Relaxed structures from a DFT study of Ta on Ir's site at the top of the slip by 1/6[11-2] on (111) in Ir (Fm-3m)

They can include metastable forms and reference structures, such as a clean host or a free molecule. Learned potentials proposed many of the starting structures, and made any amorphous part.

A guest at one site (Ir119Ta), relaxed in r2SCAN with the slip held:
120
Lattice="8.1569 -4.7094 0 0 9.4187 0 -0.571 1.2401 22.2693" pbc="T T T"
Ir 5.439 -1.57 1.072
Ir 1.36 0.785 1.073
Ir 4.077 0.785 1.076
Ir 6.798 0.784 1.072
Ir -0.003 3.141 1.076
Ir 2.719 3.139 1.074
Ir 5.44 3.14 1.076
Ir 1.36 5.495 1.072
Ir 4.078 5.494 1.071
Ir 6.798 5.494 1.072
Ir -0.001 7.849 1.072
Ir 2.719 7.846 1.077
Ir 4.077 -0.783 3.29
Ir 6.797 -0.785 3.294
Ir 0.001 1.571 3.289
Ir 2.719 1.57 3.301
Ir 5.436 1.57 3.289
Ir 1.361 3.924 3.29
Ir 4.077 3.923 3.289
Ir 6.797 3.923 3.294
Ir 0 6.279 3.291
Ir 2.719 6.279 3.294
Ir 5.438 6.279 3.29
Ir 1.361 8.635 3.289
Ir 6.801 -2.359 5.516
Ir 2.721 0.002 5.52
Ir 5.451 -0.006 5.491
Ir 6.794 2.349 5.514
Ir 1.362 2.355 5.52
Ir 4.077 2.354 5.521
Ir 0.005 4.708 5.513
Ir 2.72 4.724 5.492
Ir 5.432 4.709 5.514
Ir 1.358 7.069 5.516
Ir 4.08 7.069 5.513
Ir -0.017 9.409 5.484
Ir 5.44 -1.567 7.731
Ir 1.367 0.789 7.735
Ir 6.796 0.78 7.728
Ir 0.002 3.143 7.73
Ir 5.437 3.139 7.732
Ir 1.364 5.495 7.731
Ir 4.073 5.495 7.728
Ir 6.799 5.491 7.726
Ir 2.724 7.85 7.73
Ir -0.003 7.851 7.726
Ir 4.066 0.791 7.756
Ir 2.718 3.127 7.757
Ir 4.075 -0.79 9.943
Ir 6.797 -0.783 9.934
Ir -0.008 1.582 9.911
Ir 5.445 1.575 9.923
Ir 1.352 3.924 9.942
Ir 4.086 3.929 9.925
Ir 6.804 3.928 9.936
Ir 0 6.282 9.94
Ir 2.721 6.278 9.934
Ir 5.44 6.277 9.939
Ir 1.365 8.622 9.912
Ta 2.708 1.562 10.031
Ir 0.804 0.465 12.224
Ir 4.861 -1.903 12.264
Ir 7.584 -1.902 12.261
Ir 3.543 0.422 12.297
Ir 6.224 0.461 12.259
Ir 4.846 2.797 12.253
Ir 7.582 2.812 12.262
Ir 2.137 2.858 12.296
Ir 0.782 5.161 12.264
Ir 3.512 5.16 12.259
Ir 6.225 5.161 12.261
Ir 2.145 7.519 12.26
Ir 7.592 -3.47 14.458
Ir 3.503 -1.132 14.499
Ir 6.223 -1.115 14.467
Ir 2.15 1.241 14.464
Ir 4.871 1.245 14.476
Ir 7.586 1.242 14.468
Ir 0.772 3.6 14.499
Ir 3.513 3.595 14.476
Ir 6.229 3.597 14.468
Ir 2.146 5.948 14.466
Ir 4.87 5.948 14.468
Ir 0.792 8.31 14.459
Ir 6.228 -2.686 16.683
Ir 2.145 -0.329 16.686
Ir 4.868 -0.329 16.688
Ir 7.582 -0.329 16.688
Ir 0.788 2.022 16.685
Ir 3.508 2.026 16.684
Ir 6.228 2.028 16.689
Ir 2.149 4.38 16.688
Ir 4.871 4.38 16.689
Ir 7.586 4.379 16.684
Ir 0.788 6.736 16.683
Ir 3.506 6.731 16.687
Ir 4.867 -1.901 18.906
Ir 7.585 -1.899 18.907
Ir 0.788 0.455 18.905
Ir 3.508 0.455 18.907
Ir 6.227 0.455 18.907
Ir 2.148 2.81 18.904
Ir 4.866 2.81 18.905
Ir 7.587 2.81 18.907
Ir 0.788 5.165 18.906
Ir 3.508 5.165 18.905
Ir 6.227 5.166 18.909
Ir 2.147 7.519 18.909
Ir 7.586 -3.469 21.124
Ir 3.508 -1.114 21.125
Ir 6.227 -1.115 21.123
Ir 2.147 1.241 21.123
Ir 4.866 1.242 21.126
Ir 7.586 1.241 21.125
Ir 0.79 3.595 21.124
Ir 3.506 3.592 21.124
Ir 6.226 3.595 21.125
Ir 2.148 5.949 21.123
Ir 4.867 5.95 21.125
Ir 0.789 8.304 21.125

A guest at one site (Ir119Ta), relaxed in r2SCAN with the slip held:
120
Lattice="8.1569 -4.7094 0 0 9.4187 0 -0.571 1.2401 22.2693" pbc="T T T"
Ir 5.438 -1.57 1.073
Ir 1.36 0.785 1.078
Ir 4.078 0.786 1.07
Ir 6.798 0.785 1.073
Ir 0 3.139 1.069
Ir 2.719 3.139 1.07
Ir 5.438 3.139 1.075
Ir 1.359 5.495 1.073
Ir 4.079 5.494 1.072
Ir 6.798 5.495 1.069
Ir 0 7.849 1.069
Ir 2.718 7.849 1.069
Ir 4.091 -0.792 3.268
Ir 6.802 -0.787 3.295
Ir 0.002 1.57 3.295
Ir 2.716 1.568 3.297
Ir 5.434 1.566 3.295
Ir 1.36 3.939 3.268
Ir 4.074 3.923 3.295
Ir 6.785 3.917 3.268
Ir 0 6.283 3.295
Ir 2.72 6.284 3.294
Ir 5.441 6.277 3.294
Ir 1.36 8.635 3.295
Ir 6.797 -2.355 5.519
Ir 2.717 0.002 5.518
Ir 5.439 -0.004 5.513
Ir 1.36 2.354 5.519
Ir 4.079 2.354 5.518
Ir 6.795 2.354 5.514
Ir 0.003 4.71 5.516
Ir 2.717 4.712 5.513
Ir 5.436 4.708 5.514
Ir 1.36 7.064 5.519
Ir 4.081 7.066 5.515
Ir 0.001 9.418 5.512
Ir 5.436 -1.569 7.732
Ir 4.067 0.783 7.736
Ir 6.797 0.785 7.731
Ir 0.003 3.134 7.735
Ir 2.713 3.131 7.735
Ir 5.438 3.14 7.729
Ir 1.359 5.492 7.733
Ir 4.078 5.494 7.732
Ir 6.808 5.493 7.731
Ir 0.004 7.858 7.731
Ir 2.716 7.855 7.737
Ta 1.365 0.789 7.776
Ir 4.075 -0.786 9.943
Ir 6.791 -0.783 9.938
Ir 5.449 1.572 9.933
Ir 1.357 3.922 9.942
Ir 4.086 3.933 9.934
Ir 6.796 3.924 9.934
Ir 0.002 6.272 9.934
Ir 2.718 6.274 9.938
Ir 5.433 6.285 9.934
Ir 1.341 8.624 9.949
Ir -0.017 1.557 9.95
Ir 2.752 1.589 9.958
Ir 4.867 -1.899 12.264
Ir 7.584 -1.884 12.286
Ir 3.505 0.45 12.269
Ir 0.791 0.457 12.262
Ir 6.222 0.458 12.262
Ir 2.141 2.811 12.269
Ir 4.862 2.806 12.262
Ir 7.588 2.809 12.257
Ir 0.789 5.164 12.264
Ir 3.508 5.16 12.262
Ir 6.226 5.168 12.256
Ir 2.161 7.509 12.286
Ir 7.586 -3.471 14.466
Ir 3.51 -1.117 14.48
Ir 6.226 -1.114 14.469
Ir 2.146 1.239 14.468
Ir 4.866 1.241 14.468
Ir 7.585 1.242 14.466
Ir 0.788 3.598 14.479
Ir 3.508 3.594 14.468
Ir 6.227 3.596 14.467
Ir 2.148 5.95 14.468
Ir 4.868 5.947 14.466
Ir 0.787 8.305 14.466
Ir 6.226 -2.684 16.684
Ir 2.148 -0.33 16.686
Ir 4.867 -0.329 16.685
Ir 7.585 -0.329 16.685
Ir 0.789 2.024 16.683
Ir 3.508 2.025 16.683
Ir 6.226 2.025 16.684
Ir 2.148 4.38 16.684
Ir 4.867 4.38 16.685
Ir 7.586 4.379 16.683
Ir 0.788 6.735 16.685
Ir 3.507 6.733 16.685
Ir 4.867 -1.899 18.905
Ir 7.587 -1.9 18.904
Ir 0.788 0.457 18.903
Ir 3.506 0.456 18.905
Ir 6.227 0.456 18.905
Ir 2.147 2.808 18.904
Ir 4.866 2.81 18.905
Ir 7.586 2.81 18.905
Ir 0.789 5.164 18.904
Ir 3.508 5.164 18.906
Ir 6.226 5.164 18.904
Ir 2.148 7.519 18.906
Ir 7.587 -3.469 21.122
Ir 3.509 -1.114 21.122
Ir 6.225 -1.114 21.125
Ir 2.147 1.24 21.123
Ir 4.867 1.24 21.122
Ir 7.587 1.241 21.122
Ir 0.788 3.595 21.123
Ir 3.509 3.595 21.126
Ir 6.226 3.595 21.122
Ir 2.148 5.95 21.121
Ir 4.866 5.949 21.122
Ir 0.789 8.302 21.125

A guest at one site (Ir119Ta), relaxed in r2SCAN with the slip held:
120
Lattice="8.1569 -4.7094 0 0 9.4187 0 -0.571 1.2401 22.2693" pbc="T T T"
Ir 4.093 0.776 1.046
Ir 1.359 5.511 1.046
Ir 6.783 5.486 1.048
Ir 5.441 -1.573 1.074
Ir 1.36 0.787 1.074
Ir 6.802 0.784 1.075
Ir 0.001 3.139 1.074
Ir 2.718 3.139 1.075
Ir 5.435 3.136 1.075
Ir 4.074 5.493 1.075
Ir -0.001 7.853 1.075
Ir 2.72 7.853 1.075
Ir 4.081 -0.784 3.293
Ir 6.796 -0.784 3.295
Ir 0.001 1.569 3.293
Ir 2.718 1.569 3.292
Ir 5.439 1.567 3.295
Ir 1.359 3.925 3.292
Ir 4.08 3.924 3.296
Ir 6.795 3.926 3.294
Ir 0.002 6.281 3.294
Ir 2.717 6.281 3.294
Ir 5.437 6.277 3.294
Ir 1.36 8.632 3.296
Ir 6.804 -2.355 5.517
Ir 2.716 0.008 5.518
Ir 5.439 0 5.516
Ta 1.358 2.354 5.511
Ir 4.072 2.354 5.519
Ir 6.798 2.354 5.518
Ir 0.005 4.703 5.517
Ir 2.715 4.704 5.517
Ir 5.437 4.709 5.516
Ir 1.36 7.065 5.516
Ir 4.078 7.064 5.518
Ir 0.003 9.425 5.518
Ir 5.437 -1.566 7.735
Ir 1.359 0.787 7.738
Ir 4.08 0.784 7.733
Ir 6.796 0.782 7.736
Ir 0.003 3.137 7.738
Ir 2.715 3.138 7.735
Ir 5.439 3.143 7.735
Ir 1.359 5.496 7.732
Ir 4.082 5.493 7.735
Ir 6.796 5.494 7.733
Ir 0.002 7.847 7.735
Ir 2.716 7.849 7.736
Ir 4.071 -0.785 9.938
Ir -0.007 1.567 9.944
Ir 2.721 1.572 9.939
Ir 5.436 1.574 9.94
Ir 1.361 3.925 9.939
Ir 6.802 3.926 9.936
Ir -0.004 6.273 9.937
Ir 2.722 6.275 9.94
Ir 5.44 6.282 9.936
Ir 6.788 -0.773 9.972
Ir 4.088 3.929 9.972
Ir 1.366 8.619 9.972
Ir 4.868 -1.9 12.261
Ir 7.588 -1.898 12.268
Ir 0.79 0.456 12.268
Ir 3.509 0.455 12.265
Ir 6.223 0.454 12.266
Ir 2.146 2.809 12.258
Ir 4.868 2.81 12.272
Ir 7.586 2.81 12.261
Ir 0.789 5.166 12.265
Ir 3.507 5.165 12.271
Ir 6.227 5.166 12.259
Ir 2.145 7.518 12.266
Ir 7.585 -3.47 14.468
Ir 3.507 -1.116 14.466
Ir 6.226 -1.115 14.469
Ir 2.149 1.241 14.469
Ir 4.867 1.24 14.469
Ir 7.585 1.24 14.466
Ir 0.791 3.595 14.466
Ir 3.507 3.594 14.469
Ir 6.227 3.595 14.467
Ir 2.147 5.949 14.468
Ir 4.867 5.95 14.468
Ir 0.788 8.305 14.471
Ir 6.227 -2.684 16.683
Ir 2.148 -0.329 16.684
Ir 4.868 -0.331 16.684
Ir 7.587 -0.33 16.683
Ir 0.788 2.026 16.681
Ir 3.506 2.026 16.685
Ir 6.227 2.025 16.682
Ir 2.147 4.378 16.684
Ir 4.867 4.38 16.684
Ir 7.586 4.38 16.684
Ir 0.788 6.734 16.683
Ir 3.507 6.734 16.682
Ir 4.866 -1.901 18.902
Ir 7.586 -1.899 18.903
Ir 0.789 0.453 18.906
Ir 3.509 0.455 18.902
Ir 6.225 0.456 18.905
Ir 2.147 2.811 18.903
Ir 4.868 2.809 18.902
Ir 7.586 2.811 18.902
Ir 0.789 5.164 18.904
Ir 3.51 5.166 18.906
Ir 6.225 5.164 18.901
Ir 2.148 7.52 18.901
Ir 7.586 -3.469 21.119
Ir 3.507 -1.115 21.122
Ir 6.227 -1.115 21.119
Ir 2.148 1.241 21.118
Ir 4.869 1.239 21.121
Ir 7.586 1.24 21.118
Ir 0.789 3.594 21.127
Ir 3.507 3.596 21.119
Ir 6.226 3.594 21.122
Ir 2.148 5.948 21.119
Ir 4.866 5.949 21.122
Ir 0.789 8.306 21.122

A guest at one site (Ir119Ta), relaxed in r2SCAN with the slip held:
120
Lattice="8.1569 -4.7094 0 0 9.4187 0 -0.571 1.2401 22.2693" pbc="T T T"
Ir 5.441 -1.569 1.074
Ir 1.36 0.785 1.074
Ir 4.078 0.786 1.074
Ir 6.798 0.782 1.073
Ir -0.002 3.14 1.075
Ir 2.72 3.14 1.074
Ir 5.439 3.14 1.076
Ir 1.362 5.496 1.074
Ir 4.076 5.496 1.073
Ir 6.797 5.491 1.074
Ir 2.719 7.847 1.076
Ir -0.003 7.851 1.074
Ir 4.074 -0.778 3.297
Ir 6.798 -0.785 3.295
Ir 0.007 1.57 3.293
Ta 2.718 1.569 3.294
Ir 5.431 1.57 3.296
Ir 1.362 3.918 3.295
Ir 4.075 3.918 3.295
Ir 6.798 3.925 3.296
Ir 0 6.28 3.296
Ir 2.719 6.279 3.295
Ir 5.438 6.279 3.296
Ir 1.363 8.64 3.294
Ir 6.798 -2.352 5.52
Ir 2.721 -0.001 5.52
Ir 5.439 -0.001 5.517
Ir 1.361 2.356 5.519
Ir 4.077 2.354 5.52
Ir 6.797 2.357 5.519
Ir -0.003 4.708 5.519
Ir 2.719 4.711 5.516
Ir 5.44 4.708 5.519
Ir 1.361 7.063 5.519
Ir 4.077 7.062 5.519
Ir -0.001 9.419 5.517
Ir 5.434 -1.568 7.735
Ir 1.362 0.786 7.735
Ir 4.076 0.784 7.736
Ir 6.794 0.788 7.734
Ir 2.717 3.138 7.735
Ir 1.359 5.49 7.735
Ir 4.079 5.489 7.734
Ir 6.801 5.498 7.735
Ir 0.005 7.85 7.735
Ir -0.016 3.146 7.762
Ir 5.456 3.15 7.762
Ir 2.717 7.833 7.762
Ir 4.079 -0.786 9.945
Ir 6.798 -0.783 9.942
Ir 0 1.567 9.946
Ir 2.719 1.571 9.936
Ir 5.437 1.569 9.945
Ir 1.36 3.925 9.944
Ir 4.077 3.924 9.945
Ir 6.796 3.924 9.94
Ir 0.001 6.279 9.941
Ir 2.721 6.278 9.94
Ir 5.438 6.28 9.941
Ir 1.358 8.636 9.946
Ir 4.867 -1.9 12.265
Ir 7.586 -1.9 12.265
Ir 0.788 0.456 12.265
Ir 3.507 0.456 12.263
Ir 6.227 0.455 12.262
Ir 2.147 2.808 12.26
Ir 4.868 2.81 12.263
Ir 7.586 2.81 12.263
Ir 0.789 5.165 12.264
Ir 3.507 5.166 12.26
Ir 6.227 5.165 12.264
Ir 2.148 7.52 12.266
Ir 7.586 -3.469 14.467
Ir 3.508 -1.114 14.468
Ir 6.227 -1.115 14.467
Ir 2.148 1.242 14.465
Ir 4.866 1.241 14.466
Ir 7.586 1.24 14.466
Ir 0.79 3.595 14.466
Ir 3.506 3.593 14.465
Ir 6.226 3.595 14.467
Ir 2.148 5.949 14.465
Ir 4.867 5.95 14.466
Ir 0.789 8.304 14.467
Ir 6.226 -2.685 16.68
Ir 2.148 -0.331 16.684
Ir 4.868 -0.329 16.68
Ir 7.584 -0.329 16.683
Ir 0.789 2.025 16.682
Ir 3.507 2.025 16.681
Ir 6.226 2.025 16.68
Ir 2.148 4.379 16.681
Ir 4.869 4.38 16.684
Ir 7.585 4.38 16.679
Ir 0.789 6.735 16.681
Ir 3.507 6.735 16.679
Ir 4.867 -1.9 18.902
Ir 7.586 -1.899 18.898
Ir 0.788 0.455 18.899
Ir 3.507 0.456 18.898
Ir 6.228 0.454 18.902
Ir 2.148 2.81 18.908
Ir 4.867 2.811 18.899
Ir 7.586 2.81 18.902
Ir 0.789 5.164 18.899
Ir 3.507 5.164 18.899
Ir 6.225 5.164 18.902
Ir 2.148 7.521 18.902
Ir 7.571 -3.478 21.095
Ir 3.508 -1.109 21.124
Ir 6.23 -1.119 21.124
Ir 2.148 1.242 21.124
Ir 4.882 1.232 21.095
Ir 7.591 1.239 21.124
Ir 0.789 3.594 21.123
Ir 3.507 3.594 21.124
Ir 6.223 3.591 21.123
Ir 4.862 5.948 21.124
Ir 2.148 5.966 21.096
Ir 0.787 8.309 21.124

A guest at one site (Ir119Ta), relaxed in r2SCAN with the slip held:
120
Lattice="8.1569 -4.7094 0 0 9.4187 0 -0.571 1.2401 22.2693" pbc="T T T"
Ir 5.438 -1.569 1.075
Ta 1.36 0.785 1.076
Ir 4.071 0.785 1.076
Ir 6.798 0.785 1.075
Ir 0.003 3.134 1.075
Ir 2.715 3.133 1.076
Ir 5.438 3.14 1.076
Ir 1.359 5.494 1.075
Ir 4.078 5.494 1.075
Ir 6.805 5.494 1.075
Ir 0.004 7.856 1.076
Ir 2.716 7.854 1.076
Ir 4.08 -0.785 3.295
Ir 6.794 -0.786 3.297
Ir 0.001 1.569 3.298
Ir 2.72 1.57 3.299
Ir 5.438 1.573 3.297
Ir 1.359 3.926 3.295
Ir 4.081 3.923 3.297
Ir 6.796 3.924 3.295
Ir 0.002 6.278 3.297
Ir 2.717 6.277 3.297
Ir 5.438 6.282 3.297
Ir 1.359 8.634 3.297
Ir 6.783 -2.346 5.545
Ir 2.718 0.001 5.519
Ir 5.434 0.003 5.518
Ir 1.359 2.353 5.518
Ir 4.092 2.363 5.546
Ir 6.803 2.356 5.518
Ir -0.002 4.705 5.518
Ir 2.72 4.705 5.518
Ir 5.442 4.713 5.519
Ir 1.36 7.047 5.545
Ir 4.073 7.065 5.518
Ir 0.001 9.419 5.517
Ir 5.436 -1.569 7.737
Ir 1.359 0.785 7.731
Ir 4.079 0.785 7.741
Ir 6.797 0.785 7.737
Ir 0 3.139 7.74
Ir 2.719 3.139 7.74
Ir 5.439 3.141 7.736
Ir 1.36 5.493 7.737
Ir 4.078 5.494 7.737
Ir 6.798 5.494 7.739
Ir 0 7.849 7.74
Ir 2.719 7.85 7.74
Ir 4.077 -0.788 9.94
Ir 6.796 -0.785 9.942
Ir 0.001 1.57 9.938
Ir 2.718 1.57 9.939
Ir 5.439 1.572 9.942
Ir 1.356 3.925 9.938
Ir 4.079 3.924 9.943
Ir 6.798 3.926 9.938
Ir 0.002 6.278 9.942
Ir 2.72 6.279 9.942
Ir 5.439 6.28 9.941
Ir 1.359 8.635 9.939
Ir 4.868 -1.901 12.261
Ir 7.588 -1.9 12.26
Ir 0.788 0.456 12.259
Ir 3.507 0.458 12.263
Ir 6.226 0.455 12.262
Ir 2.15 2.809 12.262
Ir 4.866 2.809 12.263
Ir 7.586 2.81 12.261
Ir 0.788 5.164 12.261
Ir 3.505 5.163 12.261
Ir 6.226 5.165 12.26
Ir 2.149 7.52 12.262
Ir 7.586 -3.469 14.464
Ir 3.508 -1.114 14.463
Ir 6.224 -1.114 14.466
Ir 2.147 1.241 14.465
Ir 4.868 1.24 14.464
Ir 7.586 1.24 14.463
Ir 0.789 3.594 14.464
Ir 3.511 3.597 14.469
Ir 6.226 3.595 14.463
Ir 2.148 5.95 14.463
Ir 4.866 5.949 14.463
Ir 0.788 8.302 14.466
Ir 6.227 -2.684 16.676
Ir 2.147 -0.329 16.677
Ir 4.868 -0.33 16.68
Ir 7.586 -0.33 16.677
Ir 0.789 2.025 16.686
Ir 3.507 2.025 16.678
Ir 6.226 2.025 16.681
Ir 2.147 4.379 16.677
Ir 4.866 4.379 16.681
Ir 7.586 4.38 16.676
Ir 0.789 6.736 16.681
Ir 3.507 6.735 16.68
Ir 4.871 -1.904 18.904
Ir 7.586 -1.9 18.903
Ir 3.522 0.447 18.876
Ir 0.788 0.457 18.903
Ir 6.231 0.454 18.904
Ir 2.147 2.809 18.905
Ir 4.863 2.806 18.904
Ir 7.584 2.815 18.904
Ir 0.788 5.182 18.877
Ir 3.502 5.163 18.905
Ir 6.212 5.156 18.876
Ir 2.15 7.524 18.904
Ir 7.587 -3.469 21.122
Ir 3.51 -1.114 21.123
Ir 6.225 -1.114 21.125
Ir 2.147 1.241 21.123
Ir 4.867 1.237 21.123
Ir 7.588 1.242 21.123
Ir 0.789 3.595 21.123
Ir 3.509 3.595 21.125
Ir 6.224 3.596 21.123
Ir 4.866 5.947 21.123
Ir 2.145 5.951 21.123
Ir 0.789 8.304 21.125
